Relaxed structures from a DFT study of interstitial Na at the I2 stacking fault on (0001) in ZnO (P63mc)

They can include metastable forms and reference structures, such as a clean host or a free molecule. Learned potentials proposed many of the starting structures, and made any amorphous part.

A guest at one site (NaO120Zn120, charge +1), relaxed in r2SCAN:
241
Lattice="9.7068 -5.6042 0 0 11.2085 0 -1.6178 -0.934 26.0828" pbc="T T T"
Zn 0 0.003 -0.002
O 4.853 -2.798 1.971
O 8.094 -2.805 1.969
O 0 0.003 1.979
O 3.232 0.003 1.978
O 6.468 -0.001 1.97
O 1.616 2.802 1.978
O 4.844 2.8 1.967
O 8.085 2.806 1.971
O 0.001 5.607 1.971
O 3.23 5.607 1.97
O 6.47 5.603 1.971
O 1.615 8.417 1.969
Zn 6.473 -3.734 2.577
Zn 1.616 -0.929 2.601
Zn 4.849 -0.931 2.591
Zn 8.088 -0.935 2.576
Zn 0 1.869 2.601
Zn 3.231 1.869 2.6
Zn 6.465 1.87 2.576
Zn 1.616 4.67 2.591
Zn 4.849 4.668 2.576
Zn 8.089 4.673 2.591
Zn 0 7.478 2.577
Zn 3.231 7.477 2.576
O 6.477 -3.733 4.559
O 1.616 -0.925 4.589
O 4.849 -0.93 4.578
O 8.09 -0.939 4.558
O 0.003 1.868 4.589
O 3.228 1.868 4.588
O 6.46 1.871 4.558
O 1.615 4.67 4.578
O 4.847 4.665 4.558
O 8.089 4.674 4.578
O 0.002 7.482 4.559
O 3.228 7.482 4.558
Zn 4.855 -2.809 5.161
Zn 8.088 -2.8 5.188
Zn -0.004 0.002 5.202
Zn 3.235 0.002 5.202
Zn 6.479 0.004 5.161
Zn 1.616 2.807 5.202
Zn 4.85 2.804 5.188
Zn 8.083 2.795 5.161
Zn -0.009 5.615 5.161
Zn 3.24 5.615 5.161
Zn 6.458 5.608 5.161
Zn 1.616 8.41 5.188
O 4.865 -2.823 7.145
O 6.496 0.002 7.145
O 8.071 2.781 7.145
O -0.016 5.632 7.145
O 3.246 5.632 7.145
O 6.44 5.606 7.145
O 8.095 -2.804 7.177
O -0.019 -0.006 7.204
O 3.249 -0.006 7.204
O 1.615 2.824 7.204
O 4.841 2.8 7.177
O 1.615 8.419 7.177
Zn 4.899 -0.959 7.708
Zn 8.037 4.645 7.708
Zn 1.615 4.729 7.708
Zn 6.478 -3.746 7.781
Zn 1.615 -0.93 7.798
Zn 8.102 -0.933 7.781
Zn -0.002 1.87 7.798
Zn 3.231 1.87 7.798
Zn 6.458 1.858 7.781
Zn 4.834 4.671 7.781
Zn -0.009 7.49 7.781
Zn 3.239 7.49 7.781
O 5.013 -1.025 9.705
O 7.923 4.58 9.705
O 1.614 4.861 9.705
O 6.514 -3.775 9.767
O 1.614 -0.875 9.801
O 8.145 -0.95 9.767
O 0.045 1.844 9.801
O 3.184 1.844 9.801
O 6.422 1.829 9.767
O 4.791 4.655 9.767
O -0.017 7.536 9.767
O 3.246 7.536 9.767
Zn -0.249 -0.138 10.275
Zn 3.478 -0.139 10.275
Zn 1.614 3.089 10.276
Zn 4.91 -2.861 10.42
Zn 8.112 -2.814 10.408
Zn 6.551 -0.018 10.42
Zn 8.026 2.744 10.42
Zn 4.823 2.79 10.408
Zn 6.384 5.587 10.42
Zn -0.027 5.69 10.42
Zn 3.256 5.69 10.42
Zn 1.614 8.441 10.408
Na 1.615 0.937 11.089
O 4.851 -2.796 12.39
O 8.089 -2.801 12.386
O 0.034 0.025 12.361
O 3.194 0.025 12.361
O 6.465 0.001 12.39
O 1.614 2.762 12.361
O 4.847 2.803 12.386
O 8.085 2.808 12.39
O -0.001 5.607 12.39
O 3.229 5.606 12.39
O 6.47 5.605 12.39
O 1.614 8.413 12.386
Zn 8.096 -4.67 13.024
Zn 3.229 -1.855 13.024
Zn 6.475 -1.869 13.039
Zn 4.839 0.934 13.024
Zn 8.085 0.937 13.044
Zn 0.004 3.732 13.024
Zn 3.225 3.732 13.024
Zn 6.461 3.735 13.039
Zn 1.614 6.55 13.039
Zn 4.85 6.541 13.044
Zn -0.001 9.354 13.024
Zn 1.614 0.937 13.367
O 8.093 -4.668 15.001
O 3.229 -1.858 15.001
O 6.47 -1.866 15.011
O 4.843 0.936 15.001
O 8.086 0.937 15.011
O 0.001 3.733 15.002
O 3.228 3.733 15.002
O 6.466 3.738 15.011
O 1.615 6.543 15.011
O 4.85 6.541 15.011
O 0 9.35 15.001
O 1.614 0.937 15.228
Zn 6.469 -3.736 15.652
Zn 1.615 -0.995 15.727
Zn 4.852 -0.932 15.656
Zn 8.088 -0.93 15.652
Zn -0.059 1.903 15.727
Zn 3.288 1.903 15.727
Zn 6.467 1.868 15.652
Zn 1.615 4.675 15.656
Zn 4.848 4.674 15.652
Zn 8.084 4.672 15.656
Zn -0.005 7.477 15.652
Zn 3.234 7.477 15.652
O 6.469 -3.736 17.62
O 4.852 -0.932 17.624
O 8.089 -0.932 17.62
O 6.467 1.868 17.62
O 1.615 4.674 17.624
O 4.848 4.673 17.62
O 8.085 4.672 17.623
O -0.004 7.477 17.619
O 3.234 7.477 17.62
O 1.615 -0.946 17.675
O -0.015 1.878 17.675
O 3.246 1.878 17.676
Zn 8.072 -4.676 18.287
Zn 3.247 -1.873 18.287
Zn 6.473 -1.868 18.263
Zn 1.615 0.936 18.276
Zn 4.864 0.928 18.288
Zn 8.086 0.936 18.263
Zn 6.464 3.736 18.263
Zn -0.002 3.755 18.287
Zn 3.232 3.755 18.288
Zn 1.615 6.545 18.263
Zn 4.851 6.541 18.263
Zn -0.017 9.335 18.287
O 6.47 -1.867 20.233
O 1.616 0.936 20.247
O 8.087 0.936 20.233
O 6.468 3.738 20.232
O 1.616 6.541 20.233
O 4.851 6.54 20.233
O 8.082 -4.671 20.251
O 3.238 -1.869 20.251
O 4.856 0.933 20.252
O -0.002 3.744 20.251
O 3.233 3.744 20.252
O -0.007 9.339 20.251
Zn 6.465 -3.732 20.877
Zn 1.615 -0.933 20.875
Zn 4.856 -0.935 20.883
Zn 8.082 -0.929 20.877
Zn -0.003 1.871 20.874
Zn 3.234 1.871 20.876
Zn 6.473 1.873 20.877
Zn 1.615 4.678 20.883
Zn 4.856 4.675 20.877
Zn 8.082 4.67 20.882
Zn -0.002 7.47 20.877
Zn 3.234 7.469 20.877
O 6.468 -3.734 22.849
O 1.615 -0.933 22.847
O 8.085 -0.931 22.849
O -0.003 1.87 22.847
O 3.234 1.87 22.849
O 6.471 1.871 22.849
O 4.853 4.673 22.849
O -0.002 7.473 22.849
O 3.234 7.472 22.849
O 4.853 -0.933 22.853
O 1.615 4.674 22.853
O 8.085 4.671 22.851
Zn 8.087 -4.668 23.476
Zn 3.232 -1.867 23.476
Zn 6.47 -1.867 23.48
Zn 1.614 0.935 23.475
Zn 4.852 0.937 23.475
Zn 8.087 0.936 23.479
Zn -0.003 3.737 23.476
Zn 3.234 3.738 23.475
Zn 6.469 3.738 23.481
Zn 1.615 6.541 23.48
Zn 4.851 6.54 23.479
Zn -0.002 9.343 23.476
O 8.089 -4.67 25.452
O 3.231 -1.865 25.452
O 6.47 -1.867 25.455
O 1.613 0.934 25.451
O 4.851 0.936 25.452
O 8.087 0.936 25.454
O -0.002 3.735 25.452
O 3.234 3.738 25.452
O 6.471 3.739 25.455
O 1.615 6.541 25.455
O 4.852 6.54 25.454
O -0.002 9.345 25.452
Zn 3.234 -3.732 26.074
Zn 6.473 -3.737 26.073
Zn 1.614 -0.931 26.079
Zn 4.85 -0.933 26.072
Zn -0.002 1.868 26.079
Zn 3.23 1.868 26.07
Zn 6.469 1.871 26.074
Zn -1.618 4.672 26.073
Zn 1.614 4.671 26.072
Zn 4.852 4.671 26.074
Zn -0.002 7.478 26.073

A guest at one site (NaO120Zn120, charge +1), relaxed in r2SCAN:
241
Lattice="9.7068 -5.6042 0 0 11.2085 0 -1.6178 -0.934 26.0828" pbc="T T T"
Zn 8.088 -2.807 0
Zn 3.238 -0.005 0
Zn 6.47 -0.004 0.005
Zn 1.618 2.798 -0.002
Zn 4.854 2.798 0
Zn 8.09 2.799 0.003
Zn 0.001 5.602 0
Zn 3.236 5.601 0
Zn 6.472 5.601 0.005
Zn 1.618 8.401 0.005
Zn 4.854 8.403 0.003
Zn -0.001 11.204 0
O 4.855 -2.805 1.978
O 8.089 -2.806 1.976
O 0 -0.004 1.976
O 3.238 -0.005 1.976
O 6.471 -0.004 1.979
O 1.618 2.799 1.975
O 4.853 2.799 1.976
O 8.09 2.799 1.978
O 0 5.602 1.976
O 3.236 5.6 1.976
O 6.471 5.6 1.979
O 1.617 8.403 1.979
Zn 6.472 -3.74 2.599
Zn 1.619 -0.936 2.597
Zn 4.854 -0.938 2.602
Zn 8.091 -0.938 2.597
Zn 0.001 1.865 2.596
Zn 3.236 1.864 2.596
Zn 6.471 1.865 2.595
Zn 1.617 4.666 2.596
Zn 4.853 4.666 2.6
Zn 8.09 4.667 2.599
Zn 0 7.469 2.602
Zn 3.236 7.468 2.595
O 6.473 -3.741 4.579
O 1.62 -0.935 4.577
O 4.856 -0.938 4.583
O 8.093 -0.937 4.577
O 0.001 1.865 4.576
O 3.235 1.863 4.577
O 6.472 1.865 4.574
O 1.616 4.667 4.577
O 4.853 4.666 4.581
O 8.089 4.669 4.579
O 0.001 7.471 4.583
O 3.237 7.469 4.574
Zn 4.854 -2.809 5.191
Zn 8.091 -2.805 5.191
Zn 0.001 -0.002 5.191
Zn 3.237 -0.003 5.197
Zn 6.476 -0.001 5.19
Zn 1.618 2.799 5.19
Zn 4.854 2.795 5.19
Zn 8.086 2.801 5.191
Zn 0.001 5.602 5.197
Zn 3.233 5.603 5.19
Zn 6.471 5.6 5.198
Zn 1.622 8.406 5.19
O 4.855 -2.816 7.174
O 8.09 -2.805 7.175
O 0.001 -0.002 7.175
O 3.242 -0.006 7.184
O 6.482 0.002 7.174
O 1.618 2.799 7.174
O 4.853 2.789 7.173
O 8.081 2.806 7.174
O 0.001 5.609 7.184
O 3.226 5.606 7.173
O 6.466 5.598 7.185
O 1.627 8.41 7.174
Zn 6.476 -3.739 7.788
Zn 1.617 -0.934 7.787
Zn 4.87 -0.946 7.767
Zn 8.091 -0.94 7.788
Zn 0.001 1.866 7.787
Zn 3.233 1.866 7.787
Zn 6.472 1.865 7.798
Zn 1.617 4.664 7.787
Zn 4.838 4.658 7.767
Zn 8.092 4.671 7.787
Zn 0.001 7.488 7.767
Zn 3.236 7.469 7.798
O 6.485 -3.749 9.779
O 4.898 -0.961 9.752
O 1.621 -0.92 9.779
O 8.105 -0.942 9.779
O 0.001 1.866 9.771
O 3.224 1.856 9.779
O 6.472 1.866 9.788
O 4.811 4.643 9.752
O 1.604 4.662 9.779
O 8.087 4.684 9.779
O 0.001 7.52 9.752
O 3.236 7.47 9.788
Zn 3.282 -0.028 10.313
Zn 6.426 5.576 10.313
Zn 0.001 5.655 10.313
Zn 4.867 -2.818 10.395
Zn 8.097 -2.808 10.395
Zn 0.001 0.006 10.395
Zn 6.49 -0.006 10.395
Zn 1.612 2.796 10.395
Zn 4.842 2.786 10.395
Zn 8.084 2.817 10.395
Zn 3.219 5.598 10.395
Zn 1.624 8.422 10.395
O 3.399 -0.096 12.316
O 6.309 5.508 12.316
O 0.001 5.79 12.316
O 4.901 -2.845 12.386
O 8.138 -2.832 12.405
O 6.53 -0.023 12.386
O 0.001 0.053 12.405
O 1.57 2.772 12.405
O 4.807 2.76 12.386
O 8.078 2.861 12.386
O 3.178 5.581 12.386
O 1.63 8.465 12.386
Zn 7.842 -4.816 12.892
Zn 1.866 0.788 12.892
Zn 0.001 4.02 12.893
Zn 3.296 -1.932 13.035
Zn 6.503 -1.888 13.027
Zn 4.938 0.911 13.035
Zn 8.066 1.015 13.035
Zn 3.205 3.716 13.027
Zn 6.412 3.672 13.035
Zn 4.771 6.515 13.035
Zn 1.642 6.619 13.035
Zn 0.001 9.374 13.027
Na 0.001 1.866 13.692
O 8.128 -4.65 14.969
O 3.238 -1.867 15.006
O 6.48 -1.876 15.005
O 4.852 0.928 15.006
O 8.094 0.932 15.006
O 1.579 0.954 14.969
O 0 3.689 14.969
O 3.228 3.729 15.005
O 6.469 3.737 15.006
O 1.614 6.536 15.006
O 4.856 6.532 15.006
O 0 9.348 15.005
Zn 6.483 -3.747 15.638
Zn 1.62 -0.923 15.638
Zn 8.102 -0.942 15.638
Zn 3.225 1.857 15.638
Zn 1.606 4.662 15.638
Zn 8.088 4.681 15.638
Zn 4.865 -0.943 15.651
Zn 6.472 1.865 15.656
Zn 4.843 4.661 15.651
Zn 0 7.482 15.651
Zn 3.236 7.47 15.656
Zn 0 1.865 15.975
O 6.48 -3.744 17.61
O 1.618 -0.927 17.61
O 4.857 -0.939 17.619
O 8.098 -0.942 17.61
O 3.228 1.86 17.61
O 6.472 1.865 17.619
O 1.609 4.662 17.61
O 4.85 4.665 17.619
O 8.089 4.677 17.61
O 0 7.473 17.619
O 3.236 7.469 17.619
O 0 1.865 17.834
Zn 8.036 -4.704 18.34
Zn 3.237 -1.872 18.259
Zn 6.476 -1.873 18.26
Zn 1.672 0.9 18.34
Zn 4.855 0.931 18.259
Zn 8.089 0.932 18.259
Zn 3.232 3.731 18.26
Zn 6.471 3.732 18.259
Zn 0 3.795 18.34
Zn 1.618 6.536 18.259
Zn 4.853 6.535 18.259
Zn 0 9.342 18.26
O 3.234 -1.872 20.226
O 6.472 -1.872 20.228
O 4.853 0.932 20.226
O 8.089 0.929 20.226
O 3.236 3.733 20.228
O 6.474 3.733 20.226
O 1.619 6.533 20.226
O 4.855 6.537 20.226
O 0 9.337 20.228
O 8.078 -4.68 20.287
O 1.63 0.924 20.287
O 0 3.746 20.287
Zn 6.457 -3.731 20.895
Zn 1.618 -0.955 20.895
Zn 4.851 -0.936 20.869
Zn 8.075 -0.929 20.895
Zn 0.001 1.865 20.89
Zn 3.251 1.873 20.895
Zn 6.472 1.865 20.869
Zn 8.09 4.65 20.895
Zn 1.633 4.675 20.895
Zn 4.856 4.668 20.868
Zn 0.001 7.466 20.869
Zn 3.236 7.469 20.869
O 4.854 -0.937 22.838
O 6.471 1.864 22.839
O 4.854 4.667 22.838
O 0.001 7.468 22.838
O 3.236 7.468 22.839
O 6.466 -3.737 22.859
O 1.618 -0.943 22.858
O 8.085 -0.935 22.858
O 0 1.864 22.859
O 3.241 1.867 22.859
O 1.623 4.67 22.859
O 8.089 4.661 22.859
Zn 8.087 -4.675 23.483
Zn 3.241 -1.875 23.483
Zn 6.467 -1.869 23.49
Zn 1.62 0.929 23.483
Zn 4.859 0.927 23.484
Zn 8.089 0.936 23.483
Zn 0 3.735 23.483
Zn 3.241 3.735 23.489
Zn 6.466 3.73 23.483
Zn 1.618 6.54 23.484
Zn 4.849 6.531 23.483
Zn 0 9.331 23.49
O 8.088 -4.675 25.456
O 3.238 -1.873 25.454
O 6.47 -1.871 25.46
O 1.619 0.929 25.456
O 4.856 0.929 25.455
O 8.09 0.933 25.454
O 0 3.734 25.456
O 3.238 3.733 25.459
O 6.47 3.732 25.454
O 1.618 6.537 25.455
O 4.852 6.533 25.454
O 0.001 9.335 25.46
